Relaxed structures: Cu2ZnI4

One point defect at a time was put into Cu2ZnI4: Zn vacancy; Cu-on-Zn antisite; Cu interstitial. The perfect cell has 28 atoms. Its lattice was held, and the atoms relaxed.

Cu2ZnI4 (P-42m), relaxed in r2SCAN:
{"group": "P-42m", "cell": {"a": 6.06, "c": 5.94}, "sites": [["Cu", "2e", 0, 0.5, 0], ["I", "4n", 0.2449, 0.2449, 0.2519], ["Zn", "1b", 0.5, 0.5, 0.5]]}

A neutral Zn vacancy in Cu2ZnI4 (P-42m), 28-atom cell, relaxed in r2SCAN:
{"group": "I-42m", "cell": {"a": 12.121, "c": 11.88}, "sites": [["Cu", "16j", 0.0069, 0.245, 0.7492], ["I", "8i", 0.1239, 0.1239, 0.6239], ["I", "8i", 0.1283, 0.1283, 0.1235], ["I", "16j", 0.1255, 0.3714, 0.375], ["Zn", "2a", 0, 0, 0], ["Zn", "4c", 0, 0.5, 0]]}

A neutral Zn vacancy in Cu2ZnI4 (P-42m), 28-atom cell, relaxed in PBEsol:
{"group": "I-42m", "cell": {"a": 11.915, "c": 11.712}, "sites": [["Cu", "16j", 0.0057, 0.2452, 0.749], ["I", "8i", 0.1219, 0.1219, 0.6219], ["I", "8i", 0.1304, 0.1304, 0.1229], ["I", "16j", 0.1277, 0.3699, 0.375], ["Zn", "2a", 0, 0, 0], ["Zn", "4c", 0, 0.5, 0]]}

A neutral Cu-on-Zn antisite in Cu2ZnI4 (P-42m), 28-atom cell, relaxed in r2SCAN:
{"group": "I-42m", "cell": {"a": 12.121, "c": 11.88}, "sites": [["Cu", "2b", 0, 0, 0.5], ["Cu", "16j", 0.003, 0.2476, 0.7484], ["I", "8i", 0.1259, 0.1259, 0.6227], ["I", "8i", 0.1275, 0.1275, 0.1245], ["I", "16j", 0.1268, 0.3722, 0.3753], ["Zn", "2a", 0, 0, 0], ["Zn", "4c", 0, 0.5, 0]]}

A neutral Cu-on-Zn antisite in Cu2ZnI4 (P-42m), 28-atom cell, relaxed in PBEsol:
{"group": "I-42m", "cell": {"a": 11.915, "c": 11.712}, "sites": [["Cu", "2b", 0, 0, 0.5], ["Cu", "16j", 0.0024, 0.2479, 0.7486], ["I", "8i", 0.1268, 0.1268, 0.6218], ["I", "8i", 0.1294, 0.1294, 0.1241], ["I", "16j", 0.1288, 0.3704, 0.3757], ["Zn", "2a", 0, 0, 0], ["Zn", "4c", 0, 0.5, 0]]}

A neutral Cu interstitial in Cu2ZnI4 (P-42m), 28-atom cell, spin-polarized, relaxed in r2SCAN:
29
Lattice="6.0603 -6.0603 -5.9399 -6.0603 -6.0603 -5.9399 6.0603 6.0603 -5.9399" pbc="T T T"
Cu 2.296 -8.464 -12.686
Cu 6.009 -3.141 -11.976
Cu 3.053 -6.146 -11.943
Cu 3.001 -0.153 -11.89
I 7.38 -1.428 -10.611
I 4.528 1.424 -10.465
I 1.454 -7.622 -10.355
I 4.561 -4.637 -10.398
I 1.464 -1.599 -10.372
I 10.589 1.391 -10.398
Zn 8.877 -2.925 -9.001
Zn 3.038 -3.091 -8.915
Zn 3.053 2.9 -8.866
Zn 9.043 2.914 -8.915
I -1.529 -7.638 -7.501
I 1.469 -4.64 -7.501
I 1.472 1.372 -7.471
I 4.58 4.48 -7.471
I 4.573 -1.54 -7.436
I -1.228 -1.378 -7.376
I 7.492 1.38 -7.436
Cu 3.033 -6.117 -6.036
Cu 6.037 -3.162 -6.003
Cu 0.045 -3.109 -5.95
Cu 3.023 -0.066 -5.92
Cu 6.019 2.929 -5.92
I 1.49 -1.572 -4.432
I 4.455 1.497 -4.414
I 1.27 1.12 -1.437

A neutral Cu interstitial in Cu2ZnI4 (P-42m), 28-atom cell, spin-polarized, relaxed in PBEsol:
29
Lattice="5.9574 -5.9574 -5.8558 -5.9574 -5.9574 -5.8558 5.9574 5.9574 -5.8558" pbc="T T T"
I 4.479 -4.608 -16.104
Cu 2.267 -8.331 -12.49
Cu 2.979 -6.029 -11.752
Cu 5.912 -3.088 -11.797
Cu 2.955 -0.139 -11.721
I 7.246 -1.395 -10.428
I 4.475 1.376 -10.3
I 1.397 -7.461 -10.19
I 4.502 -4.585 -10.248
I 1.411 -1.542 -10.227
Zn 8.768 -2.917 -8.888
Zn 2.977 -3.04 -8.792
Zn 8.891 2.874 -8.792
Zn 2.993 2.858 -8.727
I -1.477 -7.483 -7.394
I 1.419 -4.587 -7.394
I 1.407 1.314 -7.372
I 4.517 -1.492 -7.349
I -1.226 -1.356 -7.292
I 7.343 1.334 -7.349
Cu 2.982 -6.018 -5.941
Cu 0.033 -3.061 -5.865
Cu 5.923 -3.085 -5.897
Cu 2.965 -0.074 -5.855
Cu 5.925 2.886 -5.855
I 1.435 -1.518 -4.371
I 4.43 1.421 -4.372
I -1.421 -1.514 -1.516
I 1.25 1.12 -1.437
